Relaxed structures from a DFT study of a vacancy of Al at the 180° domain wall on (11-20) in wurtzite AlN

They can include metastable forms and reference structures, such as a clean host or a free molecule. Learned potentials proposed many of the starting structures, and made any amorphous part.

The defect with the wall at one place (Al119N120, charge -3), relaxed in r2SCAN+rVV10:
239
Lattice="9.9454 0 0 0 10.7515 0 -0.0003 2.6871 23.3518" pbc="T T T"
N 2.789 2.969 0.812
Al 4.704 2.983 0.823
N 7.761 2.969 0.812
Al 9.676 2.984 0.821
N 0.302 4.748 0.813
Al 2.218 4.733 0.823
N 5.275 4.747 0.814
Al 7.19 4.733 0.823
N 2.789 8.344 0.816
N 7.76 8.344 0.816
Al 4.704 8.358 0.825
Al 9.676 8.36 0.826
N 0.302 10.123 0.81
Al 2.217 10.108 0.824
N 5.274 10.123 0.813
Al 7.189 10.108 0.823
N 2.796 0.278 2.343
Al 4.686 0.276 2.348
N 7.767 0.278 2.342
Al 9.658 0.278 2.341
N 0.309 2.064 2.339
Al 2.2 2.063 2.347
N 5.282 2.063 2.343
Al 7.172 2.064 2.346
N 2.796 5.653 2.344
Al 4.687 5.652 2.348
N 7.768 5.654 2.344
Al 9.659 5.654 2.346
N 0.309 7.439 2.345
Al 2.2 7.44 2.35
N 5.282 7.438 2.346
Al 7.173 7.44 2.35
N 2.788 2.962 3.888
Al 4.685 2.962 3.908
N 7.76 2.962 3.887
Al 9.658 2.964 3.903
N 0.301 4.756 3.887
Al 2.199 4.754 3.908
N 5.274 4.754 3.891
Al 7.172 4.754 3.908
N 2.788 8.337 3.892
Al 4.685 8.338 3.91
N 7.76 8.337 3.893
Al 9.659 8.34 3.91
N 0.301 10.13 3.875
Al 2.198 10.13 3.91
N 5.274 10.129 3.888
Al 7.17 10.129 3.909
N 0.3 2.066 5.427
N 5.273 2.064 5.438
N 2.787 5.652 5.44
N 7.759 5.651 5.442
N 0.299 7.441 5.439
N 5.274 7.44 5.443
N 2.788 11.025 5.44
N 7.756 11.027 5.437
Al 9.655 11.027 5.446
Al 2.198 2.062 5.46
Al 7.17 2.064 5.458
Al 4.685 5.649 5.461
Al 9.658 5.651 5.459
Al 2.196 7.446 5.466
Al 7.173 7.445 5.467
Al 4.683 11.023 5.462
N 0.295 10.135 6.948
N 2.789 2.963 6.985
Al 4.682 2.956 7.015
N 7.757 2.959 6.984
Al 9.656 2.952 7.009
N 0.3 4.744 6.979
Al 2.196 4.75 7.011
Al 7.171 4.747 7.013
N 5.274 4.75 6.99
N 2.786 8.338 6.995
Al 4.682 8.343 7.016
N 7.761 8.336 6.998
Al 9.663 8.349 7.024
Al 2.183 10.134 7.033
N 5.277 10.128 6.984
Al 7.176 10.132 7.027
N 0.309 2.068 8.523
N 5.278 2.06 8.54
N 7.761 5.647 8.542
N 2.798 5.655 8.535
N 0.299 7.4 8.522
N 5.283 7.433 8.538
N 2.796 11.029 8.541
N 7.767 11.028 8.546
Al 2.192 2.046 8.568
Al 7.172 2.05 8.572
Al 9.653 5.641 8.556
Al 4.684 5.656 8.564
Al 2.182 7.448 8.577
Al 7.175 7.443 8.581
Al 4.671 11.018 8.575
Al 9.671 11.014 8.589
N 0.333 10.035 9.939
N 5.307 10.093 10.038
N 2.793 2.978 10.057
Al 4.709 2.987 10.092
N 7.751 2.957 10.063
Al 9.688 2.966 10.106
Al 2.21 4.728 10.073
Al 7.197 4.708 10.086
N 0.307 4.756 10.057
N 5.278 4.758 10.073
N 2.786 8.33 10.08
N 7.757 8.333 10.092
Al 4.687 8.365 10.08
Al 9.689 8.37 10.085
Al 7.206 10.128 10.14
Al 2.123 10.136 10.166
N 2.849 10.962 11.621
Al 2.854 2.018 11.7
Al 7.957 1.979 11.729
N 4.816 2.13 11.714
N 9.792 2.179 11.707
Al 0.405 5.644 11.725
N 2.329 5.637 11.713
N 7.302 5.638 11.717
Al 5.387 5.668 11.723
Al 2.884 7.415 11.713
N 4.805 7.426 11.717
Al 7.88 7.41 11.723
N 9.786 7.402 11.713
Al 5.122 11.025 11.696
N 7.187 11.039 11.754
Al 0.422 2.922 13.21
Al 5.423 2.955 13.226
Al 2.917 4.727 13.234
Al 7.91 4.722 13.236
Al 5.407 8.333 13.245
N 7.28 8.31 13.247
Al 0.408 8.362 13.233
Al 2.899 10.11 13.222
Al 7.923 10.132 13.212
N 2.324 2.954 13.259
N 7.3 2.956 13.266
N 4.809 4.751 13.258
N 9.793 4.753 13.279
N 2.312 8.311 13.253
N 4.808 10.078 13.328
N 9.715 10.016 13.422
Al 2.913 2.048 14.779
N 4.81 2.062 14.806
Al 7.896 2.05 14.787
N 9.787 2.062 14.824
Al 0.436 5.633 14.802
N 2.336 5.632 14.81
Al 5.408 5.643 14.792
N 7.301 5.64 14.806
Al 2.909 7.431 14.784
N 4.807 7.422 14.817
Al 7.907 7.439 14.777
N 9.794 7.395 14.828
Al 0.412 11.003 14.755
N 2.323 11.02 14.805
Al 5.411 11.015 14.794
N 7.286 11.031 14.827
Al 0.432 2.945 16.339
Al 5.406 2.95 16.334
Al 2.921 4.741 16.339
Al 7.894 4.746 16.336
Al 0.423 8.343 16.325
Al 5.404 8.337 16.333
Al 2.909 10.128 16.331
Al 7.908 10.13 16.326
N 2.332 2.953 16.363
N 7.3 2.959 16.367
N 4.817 4.743 16.364
N 9.791 4.736 16.375
N 2.326 8.332 16.357
N 7.302 8.334 16.355
N 4.807 10.123 16.377
N 9.796 10.13 16.405
Al 2.919 2.06 17.893
N 4.816 2.061 17.914
Al 7.891 2.059 17.893
N 9.789 2.063 17.924
Al 0.431 5.647 17.893
N 2.33 5.646 17.91
Al 5.405 5.646 17.891
N 7.303 5.648 17.91
Al 2.916 7.44 17.887
N 4.815 7.436 17.911
Al 7.893 7.441 17.886
N 9.789 7.437 17.914
Al 0.434 11.023 17.908
N 2.332 11.023 17.918
Al 5.406 11.019 17.895
N 7.301 11.021 17.916
Al 0.43 2.962 19.448
Al 5.404 2.959 19.444
Al 2.917 4.751 19.444
Al 7.89 4.751 19.443
Al 0.429 8.337 19.443
Al 5.403 8.335 19.443
Al 2.918 10.126 19.446
Al 7.891 10.127 19.445
N 2.329 2.96 19.464
N 7.301 2.959 19.464
N 4.815 4.751 19.462
N 9.787 4.753 19.466
N 2.328 8.334 19.461
N 7.301 8.334 19.46
N 4.815 10.126 19.469
N 9.788 10.127 19.479
Al 0.43 5.652 21.005
N 2.321 5.651 21.008
Al 5.403 5.65 21.004
N 7.293 5.651 21.007
Al 2.916 7.438 21.004
N 4.807 7.436 21.009
Al 7.889 7.438 21.003
N 9.78 7.437 21.01
Al 0.43 11.027 21.013
N 2.322 11.027 21.012
Al 5.403 11.025 21.007
N 7.293 11.027 21.012
Al 2.917 12.813 21.006
N 4.807 12.812 21.009
Al 7.889 12.813 21.006
N 9.78 12.813 21.012
Al 0.413 2.983 22.529
N 2.329 2.968 22.539
Al 5.385 2.982 22.529
N 7.3 2.967 22.539
Al 2.899 4.732 22.529
N 4.814 4.746 22.538
Al 7.871 4.731 22.528
N 9.786 4.747 22.538
N 2.328 8.343 22.538
N 7.3 8.342 22.538
Al 0.412 8.358 22.529
Al 5.385 8.357 22.529
Al 2.9 10.107 22.532
N 4.814 10.121 22.542
Al 7.872 10.107 22.531
N 9.787 10.122 22.545

The defect with the wall at one place (Al119N120, charge -3), relaxed in r2SCAN+rVV10:
239
Lattice="9.9454 0 0 0 10.7515 0 -0.0003 2.6871 23.3518" pbc="T T T"
N 2.798 2.968 0.815
Al 4.713 2.982 0.825
N 7.77 2.968 0.815
Al 9.685 2.984 0.824
N 0.312 4.747 0.815
Al 2.227 4.732 0.826
N 5.284 4.747 0.816
Al 7.199 4.732 0.825
N 2.798 8.343 0.818
N 7.77 8.343 0.818
Al 4.713 8.358 0.827
Al 9.685 8.359 0.828
N 0.311 10.122 0.812
Al 2.226 10.107 0.825
N 5.284 10.122 0.814
Al 7.198 10.107 0.825
N 2.805 0.276 2.344
Al 4.695 0.275 2.348
N 7.777 0.276 2.344
Al 9.668 0.276 2.343
N 0.318 2.062 2.342
Al 2.209 2.062 2.349
N 5.291 2.061 2.345
Al 7.182 2.062 2.349
N 2.805 5.652 2.347
N 7.777 5.652 2.346
Al 9.669 5.652 2.349
N 0.318 7.437 2.346
N 5.291 7.436 2.347
Al 4.696 5.651 2.35
Al 2.209 7.438 2.353
Al 7.182 7.438 2.352
N 2.797 2.96 3.891
Al 4.694 2.959 3.911
N 7.769 2.96 3.891
Al 9.668 2.962 3.906
N 0.311 4.753 3.889
Al 2.208 4.751 3.911
N 5.283 4.752 3.893
Al 7.181 4.751 3.91
N 2.797 8.334 3.895
Al 4.695 8.335 3.913
N 7.77 8.334 3.894
Al 9.669 8.337 3.913
N 0.31 10.128 3.876
Al 2.207 10.127 3.911
N 5.283 10.126 3.887
Al 7.18 10.126 3.909
N 0.31 2.063 5.431
N 5.282 2.061 5.441
N 2.796 5.648 5.445
N 7.768 5.646 5.444
N 0.309 7.437 5.441
N 5.283 7.436 5.444
N 2.797 11.021 5.439
N 7.766 11.024 5.437
Al 9.664 11.023 5.448
Al 2.207 2.059 5.462
Al 7.179 2.06 5.462
Al 4.693 5.646 5.464
Al 9.668 5.647 5.462
Al 2.205 7.442 5.47
Al 7.183 7.44 5.468
Al 4.692 11.019 5.46
N 0.303 10.13 6.95
Al 4.692 2.95 7.021
Al 9.666 2.945 7.015
N 2.798 2.959 6.988
N 7.766 2.953 6.992
N 0.308 4.736 6.98
Al 2.204 4.746 7.019
N 5.281 4.743 6.991
Al 7.178 4.741 7.016
N 2.796 8.335 7.001
Al 4.694 8.337 7.022
N 7.772 8.332 6.998
Al 9.675 8.343 7.03
Al 2.19 10.13 7.03
N 5.292 10.123 6.978
Al 7.189 10.128 7.024
N 0.312 2.062 8.531
N 5.288 2.062 8.549
N 2.797 5.64 8.549
N 7.763 5.632 8.545
N 0.304 7.395 8.527
N 5.291 7.422 8.538
N 2.812 11.031 8.529
N 7.776 11.02 8.55
Al 7.186 2.048 8.575
Al 2.202 2.05 8.568
Al 4.691 5.643 8.563
Al 9.662 5.633 8.553
Al 2.192 7.439 8.578
Al 7.189 7.431 8.571
Al 4.687 11.015 8.561
Al 9.687 11.003 8.6
N 0.383 10.016 9.932
N 5.291 10.078 10.027
Al 9.676 2.922 10.145
N 2.799 2.955 10.089
Al 4.675 2.955 10.129
N 7.774 2.954 10.096
Al 2.189 4.722 10.119
Al 7.182 4.727 10.12
N 0.306 4.753 10.076
N 5.289 4.751 10.097
N 2.819 8.31 10.108
Al 4.691 8.333 10.111
N 7.787 8.311 10.102
Al 9.69 8.362 10.123
Al 2.176 10.132 10.143
Al 7.2 10.11 10.134
Al 2.141 1.979 11.626
N 5.282 2.129 11.641
N 0.307 2.178 11.648
N 2.797 5.637 11.638
N 7.77 5.636 11.642
Al 9.694 5.644 11.63
Al 4.711 5.668 11.633
N 0.312 7.402 11.642
Al 2.218 7.41 11.633
N 5.293 7.426 11.639
Al 7.215 7.415 11.642
N 2.911 11.039 11.601
Al 7.244 2.018 11.655
Al 4.974 11.025 11.659
N 7.253 10.962 11.733
Al 0.411 2.965 13.249
Al 2.893 10.128 13.215
Al 7.977 10.136 13.189
N 2.348 2.956 13.292
Al 5.39 2.987 13.263
N 7.306 2.978 13.298
Al 2.901 4.707 13.269
Al 7.889 4.727 13.283
N 4.821 4.758 13.282
N 9.792 4.756 13.298
N 2.342 8.332 13.263
N 7.312 8.33 13.275
Al 0.41 8.37 13.271
Al 5.411 8.365 13.275
N 4.792 10.093 13.317
N 9.766 10.034 13.417
Al 2.926 2.049 14.783
Al 7.907 2.046 14.787
N 4.82 2.06 14.815
N 9.79 2.067 14.832
Al 0.445 5.641 14.799
N 2.338 5.647 14.813
Al 5.414 5.656 14.791
N 7.301 5.655 14.82
Al 2.923 7.443 14.775
N 4.816 7.432 14.818
Al 7.917 7.448 14.778
N 9.799 7.399 14.833
Al 0.427 11.013 14.767
N 2.332 11.027 14.81
Al 5.427 11.017 14.781
N 7.303 11.029 14.815
Al 0.442 2.952 16.346
Al 5.416 2.955 16.34
Al 2.928 4.747 16.342
Al 7.902 4.749 16.344
Al 0.436 8.349 16.332
Al 5.416 8.343 16.339
Al 2.922 10.132 16.329
Al 7.915 10.134 16.323
N 2.341 2.958 16.371
N 7.31 2.962 16.37
N 4.825 4.75 16.365
N 9.799 4.743 16.377
N 2.338 8.336 16.358
N 7.313 8.338 16.361
N 4.821 10.128 16.371
N 9.804 10.134 16.408
Al 2.929 2.063 17.897
N 4.826 2.064 17.917
Al 7.901 2.062 17.895
N 9.798 2.066 17.927
Al 5.414 5.649 17.894
Al 0.44 5.651 17.896
N 2.34 5.65 17.913
N 7.311 5.651 17.915
Al 2.925 7.444 17.889
N 4.824 7.44 17.913
Al 7.903 7.445 17.89
N 9.799 7.44 17.917
Al 0.444 11.026 17.91
N 2.343 11.026 17.919
Al 5.416 11.022 17.893
N 7.311 11.024 17.916
Al 5.414 2.961 19.447
Al 2.926 4.753 19.447
Al 7.899 4.753 19.447
Al 0.439 8.34 19.447
Al 5.413 8.338 19.446
Al 2.928 10.128 19.448
Al 7.9 10.129 19.445
Al 0.44 2.964 19.452
N 2.338 2.962 19.468
N 7.31 2.962 19.467
N 4.824 4.754 19.464
N 9.797 4.756 19.468
N 2.338 8.336 19.463
N 7.31 8.336 19.464
N 4.825 10.128 19.468
N 9.797 10.13 19.481
Al 0.439 5.653 21.009
N 2.33 5.653 21.011
Al 5.412 5.652 21.007
N 7.302 5.653 21.011
Al 2.925 7.439 21.006
N 4.816 7.437 21.011
Al 7.899 7.439 21.006
N 9.789 7.438 21.012
Al 0.44 11.028 21.015
N 2.331 11.028 21.014
Al 5.413 11.027 21.009
N 7.303 11.028 21.013
Al 2.926 12.814 21.009
N 4.817 12.813 21.011
Al 7.898 12.814 21.008
N 9.789 12.814 21.015
Al 0.423 2.983 22.532
N 2.338 2.968 22.542
Al 5.394 2.982 22.531
N 7.309 2.968 22.541
Al 2.908 4.732 22.531
N 4.824 4.747 22.541
Al 7.88 4.732 22.531
N 9.796 4.747 22.541
N 2.338 8.343 22.541
N 7.309 8.343 22.541
Al 0.422 8.359 22.532
Al 5.394 8.358 22.532
Al 2.909 10.107 22.534
N 4.824 10.122 22.543
Al 7.881 10.107 22.533
N 9.796 10.122 22.547

The defect with the wall at one place (Al119N120, charge -3), relaxed in r2SCAN+rVV10:
239
Lattice="9.9454 0 0 0 10.7515 0 -0.0003 2.6871 23.3518" pbc="T T T"
N 2.798 2.969 0.816
Al 4.712 2.982 0.826
N 7.769 2.969 0.815
Al 9.685 2.984 0.824
N 0.311 4.747 0.815
Al 2.226 4.733 0.826
N 5.283 4.746 0.816
Al 7.198 4.733 0.825
N 2.797 8.344 0.819
N 7.769 8.344 0.818
Al 4.712 8.357 0.828
Al 9.685 8.358 0.828
N 0.311 10.122 0.811
Al 2.226 10.108 0.826
N 5.283 10.122 0.815
Al 7.197 10.108 0.824
N 2.807 0.277 2.345
Al 4.696 0.275 2.349
N 7.778 0.277 2.341
Al 9.67 0.276 2.342
N 0.32 2.062 2.341
Al 2.211 2.063 2.35
N 5.293 2.061 2.345
Al 7.184 2.062 2.349
N 2.807 5.652 2.346
N 7.779 5.652 2.345
Al 9.67 5.652 2.349
N 0.32 7.437 2.345
N 5.293 7.436 2.347
Al 4.697 5.65 2.351
Al 2.211 7.439 2.353
Al 7.184 7.438 2.352
N 2.802 2.96 3.891
Al 4.699 2.959 3.911
N 7.774 2.961 3.889
Al 9.672 2.963 3.906
N 0.315 4.754 3.887
Al 2.213 4.752 3.912
N 5.288 4.752 3.892
Al 7.186 4.751 3.909
N 2.802 8.335 3.895
Al 4.699 8.335 3.913
N 7.774 8.335 3.892
Al 9.673 8.338 3.912
N 0.316 10.128 3.874
Al 2.212 10.128 3.912
N 5.287 10.126 3.887
Al 7.184 10.127 3.906
N 0.318 2.064 5.429
N 5.29 2.061 5.441
N 2.803 5.649 5.445
N 7.775 5.646 5.442
N 0.316 7.437 5.439
N 5.29 7.436 5.444
N 2.806 11.022 5.441
N 7.773 11.025 5.43
Al 9.672 11.024 5.444
Al 2.215 2.059 5.463
Al 7.187 2.061 5.46
Al 4.699 5.646 5.464
Al 9.675 5.647 5.461
Al 2.211 7.442 5.47
Al 7.189 7.44 5.465
Al 4.7 11.019 5.462
N 0.314 10.132 6.944
Al 9.678 2.946 7.015
N 2.808 2.959 6.989
Al 4.703 2.95 7.02
N 7.779 2.956 6.987
N 0.318 4.736 6.978
Al 2.214 4.746 7.019
N 5.29 4.744 6.991
Al 7.187 4.742 7.013
N 2.804 8.335 7.001
Al 4.701 8.337 7.02
N 7.781 8.333 6.992
Al 9.685 8.345 7.027
Al 2.2 10.131 7.033
N 5.302 10.121 6.981
Al 7.2 10.127 7.016
N 0.326 2.062 8.532
N 5.31 2.061 8.544
N 2.808 5.641 8.548
N 7.772 5.637 8.539
N 0.313 7.394 8.522
N 5.301 7.426 8.537
N 2.836 11.033 8.534
N 7.785 11.02 8.531
Al 2.219 2.051 8.573
Al 7.208 2.05 8.575
Al 4.702 5.644 8.566
Al 9.672 5.633 8.553
Al 2.2 7.44 8.58
Al 7.199 7.435 8.567
Al 4.713 11.015 8.565
Al 9.694 11.002 8.595
N 0.407 10.001 9.906
Al 9.695 2.924 10.144
N 2.832 2.955 10.086
Al 4.709 2.955 10.114
N 7.784 2.963 10.094
Al 2.202 4.724 10.113
Al 7.199 4.737 10.111
N 0.313 4.763 10.077
N 5.299 4.756 10.101
N 2.83 8.304 10.111
Al 4.708 8.331 10.108
N 7.783 8.309 10.1
Al 9.694 8.357 10.112
Al 2.189 10.126 10.127
N 5.295 10.095 10.063
Al 7.231 10.13 10.134
Al 2.182 2.025 11.667
Al 7.225 2.022 11.663
N 5.297 2.1 11.656
N 0.399 2.242 11.657
N 2.804 5.631 11.66
Al 4.696 5.645 11.663
N 7.784 5.638 11.658
Al 9.681 5.628 11.662
N 0.322 7.408 11.659
Al 2.208 7.43 11.663
N 5.305 7.423 11.657
Al 7.197 7.434 11.662
N 2.871 11.013 11.66
Al 4.803 11.016 11.666
N 7.532 11.016 11.652
Al 9.699 2.942 13.155
N 2.826 2.971 13.208
Al 4.721 2.98 13.174
N 7.767 2.965 13.209
Al 2.198 4.704 13.177
Al 7.211 4.719 13.183
N 0.289 4.753 13.228
N 5.292 4.751 13.195
N 2.818 8.328 13.18
N 7.755 8.313 13.204
Al 4.716 8.359 13.179
Al 9.681 8.37 13.175
Al 2.153 10.105 13.154
N 5.287 10.094 13.236
Al 7.261 10.118 13.165
N 0.34 10.011 13.365
Al 2.918 2.045 14.816
Al 7.888 2.031 14.814
N 4.837 2.057 14.834
N 7.292 5.644 14.841
Al 0.408 5.663 14.831
N 2.328 5.652 14.831
Al 5.385 5.665 14.818
Al 2.892 7.423 14.801
N 4.81 7.422 14.838
Al 7.873 7.408 14.819
Al 0.42 11.027 14.817
Al 5.392 11.032 14.816
N 2.359 11.054 14.844
N 9.789 2.054 14.851
N 9.762 7.397 14.854
N 7.301 11.029 14.854
Al 0.435 2.954 16.34
Al 5.412 2.958 16.338
Al 7.895 4.742 16.342
Al 2.917 4.75 16.337
Al 5.402 8.339 16.336
Al 0.425 8.354 16.313
Al 2.917 10.134 16.329
Al 7.897 10.126 16.346
N 2.328 2.969 16.371
N 7.299 2.961 16.372
N 4.808 4.745 16.367
N 9.782 4.738 16.381
N 2.32 8.342 16.356
N 7.29 8.337 16.368
N 4.809 10.12 16.379
N 9.777 10.13 16.41
Al 2.918 2.064 17.896
N 4.815 2.065 17.917
Al 7.894 2.061 17.899
N 9.79 2.066 17.927
Al 5.403 5.65 17.895
N 7.3 5.649 17.915
Al 0.43 5.653 17.898
N 2.329 5.651 17.914
Al 2.911 7.445 17.889
N 4.811 7.439 17.915
Al 7.894 7.441 17.894
N 9.79 7.443 17.913
Al 0.433 11.025 17.912
N 2.332 11.025 17.923
Al 5.403 11.023 17.901
N 7.297 11.025 17.926
Al 5.405 2.961 19.447
Al 2.918 4.754 19.446
Al 7.891 4.753 19.448
Al 0.43 8.339 19.444
Al 5.403 8.336 19.446
Al 0.433 2.964 19.451
N 2.331 2.963 19.467
N 7.302 2.961 19.468
N 4.816 4.753 19.465
N 9.789 4.756 19.468
N 2.329 8.337 19.464
N 7.302 8.335 19.465
Al 2.918 10.129 19.45
N 4.815 10.127 19.471
Al 7.892 10.128 19.452
N 9.788 10.129 19.481
Al 0.433 5.653 21.008
N 2.325 5.654 21.011
Al 5.406 5.651 21.007
N 7.296 5.653 21.012
Al 2.919 7.44 21.006
N 4.81 7.437 21.012
Al 7.893 7.439 21.007
N 9.783 7.438 21.012
Al 0.434 11.028 21.015
N 2.325 11.029 21.016
Al 5.406 11.026 21.011
N 7.296 11.029 21.017
Al 2.92 12.815 21.008
N 4.811 12.813 21.012
Al 7.893 12.814 21.009
N 9.784 12.814 21.015
Al 0.419 2.983 22.532
N 2.335 2.969 22.542
Al 5.39 2.982 22.532
N 7.305 2.969 22.541
Al 2.905 4.733 22.532
N 4.82 4.746 22.541
Al 7.877 4.732 22.531
N 9.792 4.747 22.541
N 2.334 8.344 22.541
N 7.306 8.343 22.541
Al 0.419 8.358 22.532
Al 5.39 8.357 22.532
Al 2.905 10.108 22.535
N 4.82 10.121 22.544
Al 7.878 10.107 22.535
N 9.792 10.121 22.546

The defect with the wall at one place (Al119N120, charge -3), relaxed in r2SCAN+rVV10:
239
Lattice="9.9454 0 0 0 10.7515 0 -0.0003 2.6871 23.3518" pbc="T T T"
N 2.795 2.969 0.815
Al 4.709 2.982 0.825
N 7.767 2.97 0.815
Al 9.682 2.983 0.823
N 0.308 4.747 0.814
Al 2.223 4.734 0.825
N 5.281 4.746 0.816
Al 7.196 4.733 0.825
N 2.794 8.344 0.818
N 7.766 8.345 0.818
Al 4.709 8.357 0.827
Al 9.682 8.358 0.828
N 0.308 10.122 0.811
Al 2.223 10.109 0.825
N 5.28 10.121 0.814
Al 7.195 10.108 0.824
N 2.806 0.277 2.344
Al 4.695 0.275 2.349
N 7.777 0.278 2.341
Al 9.668 0.277 2.342
N 0.319 2.063 2.34
Al 2.21 2.063 2.349
N 5.292 2.061 2.344
Al 7.183 2.063 2.348
N 2.806 5.653 2.346
N 7.778 5.653 2.345
Al 9.67 5.653 2.348
N 0.319 7.437 2.345
N 5.292 7.436 2.347
Al 4.696 5.651 2.351
Al 2.21 7.439 2.353
Al 7.183 7.439 2.352
N 2.803 2.961 3.89
Al 4.7 2.96 3.911
N 7.775 2.961 3.889
Al 9.673 2.963 3.906
N 0.316 4.755 3.887
Al 2.213 4.753 3.911
N 5.289 4.752 3.892
Al 7.187 4.752 3.909
N 2.803 8.335 3.895
Al 4.699 8.336 3.913
N 7.775 8.335 3.892
Al 9.674 8.339 3.912
N 0.316 10.129 3.874
Al 2.213 10.129 3.912
N 5.288 10.127 3.887
Al 7.185 10.127 3.906
N 0.32 2.065 5.429
N 5.293 2.062 5.44
N 2.805 5.65 5.444
N 7.777 5.648 5.441
N 0.318 7.438 5.439
N 5.292 7.437 5.444
N 2.808 11.022 5.441
N 7.776 11.026 5.431
Al 9.674 11.026 5.445
Al 2.217 2.06 5.463
Al 7.19 2.062 5.46
Al 4.702 5.647 5.464
Al 9.677 5.649 5.461
Al 2.214 7.444 5.471
Al 7.192 7.441 5.466
Al 4.702 11.02 5.462
N 0.318 10.134 6.946
Al 9.682 2.948 7.015
N 2.813 2.96 6.988
Al 4.708 2.952 7.02
N 7.783 2.957 6.988
N 0.322 4.739 6.978
Al 2.218 4.747 7.019
N 5.295 4.745 6.991
Al 7.192 4.743 7.013
N 2.808 8.336 7.002
Al 4.706 8.338 7.021
N 7.786 8.334 6.993
Al 9.689 8.347 7.028
Al 2.205 10.132 7.034
N 5.306 10.122 6.98
Al 7.204 10.129 7.017
N 0.332 2.064 8.532
N 5.316 2.061 8.544
N 2.814 5.643 8.548
N 7.779 5.639 8.539
N 0.32 7.398 8.524
N 5.307 7.426 8.538
N 2.84 11.034 8.535
N 7.792 11.022 8.534
Al 2.224 2.052 8.571
Al 7.213 2.051 8.574
Al 4.708 5.645 8.565
Al 9.678 5.637 8.552
Al 2.207 7.442 8.581
Al 7.206 7.437 8.568
Al 4.716 11.015 8.564
Al 9.702 11.004 8.596
N 0.412 10.009 9.914
Al 9.704 2.928 10.145
N 2.838 2.957 10.084
Al 4.716 2.957 10.117
N 7.793 2.963 10.094
Al 2.21 4.726 10.115
Al 7.209 4.739 10.113
N 0.321 4.765 10.075
N 5.309 4.757 10.099
N 2.839 8.306 10.112
Al 4.717 8.33 10.111
N 7.793 8.313 10.1
Al 9.705 8.361 10.118
Al 2.196 10.13 10.136
N 5.303 10.093 10.056
Al 7.236 10.131 10.134
Al 2.193 2.028 11.658
Al 7.233 2.03 11.659
N 5.299 2.111 11.661
N 0.406 2.253 11.661
N 2.813 5.626 11.661
Al 4.711 5.643 11.658
N 7.79 5.635 11.662
Al 9.696 5.628 11.659
N 0.33 7.414 11.663
Al 2.222 7.432 11.659
N 5.315 7.428 11.662
Al 7.216 7.438 11.66
N 2.888 11.013 11.662
Al 4.834 11.016 11.658
N 7.502 11.014 11.664
Al 9.696 2.929 13.177
N 2.834 2.962 13.237
Al 4.706 2.958 13.207
N 7.792 2.967 13.225
Al 2.202 4.725 13.21
Al 7.199 4.736 13.211
N 0.319 4.759 13.244
N 5.306 4.752 13.218
N 2.837 8.31 13.209
Al 4.708 8.331 13.215
N 7.792 8.315 13.221
Al 9.696 8.359 13.213
Al 2.192 10.128 13.195
Al 7.222 10.126 13.191
N 5.301 10.087 13.262
N 0.417 9.997 13.427
Al 2.217 2.033 14.721
Al 7.217 2.033 14.721
N 5.304 2.054 14.749
N 2.801 5.654 14.749
Al 4.711 5.665 14.727
Al 9.675 5.65 14.742
Al 2.202 7.42 14.713
Al 7.209 7.416 14.729
Al 4.724 11.039 14.729
Al 9.694 11.021 14.702
N 0.305 2.053 14.767
N 7.757 5.643 14.764
N 0.297 7.385 14.777
N 5.293 7.418 14.76
N 2.835 11.05 14.757
N 7.766 11.025 14.768
Al 0.403 8.373 16.347
Al 0.407 2.968 16.37
N 2.322 2.97 16.39
Al 5.389 2.971 16.363
N 7.298 2.962 16.392
Al 2.895 4.728 16.363
N 4.812 4.736 16.384
Al 7.865 4.722 16.377
N 9.773 4.728 16.401
N 7.297 8.344 16.389
N 2.322 8.351 16.375
Al 5.386 8.356 16.366
Al 2.894 10.116 16.354
N 4.813 10.114 16.398
Al 7.874 10.113 16.376
N 9.764 10.125 16.431
Al 2.91 2.062 17.89
Al 5.395 5.649 17.89
Al 0.424 5.653 17.889
N 2.316 5.654 17.911
N 7.286 5.653 17.919
Al 2.906 7.443 17.881
N 4.799 7.434 17.914
Al 7.889 7.439 17.891
N 9.777 7.437 17.914
Al 0.423 11.025 17.905
N 2.316 11.029 17.919
Al 5.395 11.023 17.897
N 7.281 11.029 17.929
N 4.801 12.811 17.916
Al 7.886 12.809 17.897
N 9.774 12.811 17.929
Al 5.396 2.961 19.447
Al 2.909 4.753 19.445
Al 7.884 4.752 19.45
Al 0.423 8.338 19.445
Al 5.396 8.336 19.446
Al 2.909 10.127 19.448
Al 0.425 2.964 19.451
N 2.323 2.961 19.466
N 7.293 2.961 19.468
N 4.807 4.753 19.463
N 9.781 4.756 19.467
N 2.321 8.335 19.462
N 7.294 8.334 19.465
N 4.806 10.127 19.471
Al 7.884 10.127 19.453
N 9.781 10.129 19.482
Al 0.427 5.652 21.006
N 2.318 5.653 21.01
Al 5.399 5.65 21.005
N 7.29 5.653 21.012
Al 2.913 7.44 21.004
N 4.804 7.436 21.011
Al 7.886 7.439 21.006
N 9.777 7.437 21.012
Al 0.427 11.027 21.014
N 2.318 11.029 21.014
Al 5.399 11.025 21.009
N 7.29 11.028 21.016
Al 2.913 12.815 21.007
N 4.804 12.812 21.011
Al 7.886 12.814 21.008
N 9.777 12.814 21.014
Al 0.415 2.983 22.531
N 2.33 2.969 22.541
Al 5.386 2.981 22.531
N 7.3 2.969 22.541
Al 2.9 4.733 22.53
N 4.815 4.745 22.54
Al 7.873 4.732 22.531
N 9.788 4.746 22.54
N 2.329 8.344 22.54
N 7.301 8.344 22.541
Al 0.414 8.358 22.531
Al 5.386 8.356 22.531
Al 2.9 10.108 22.534
N 4.815 10.12 22.544
Al 7.873 10.108 22.534
N 9.788 10.121 22.546
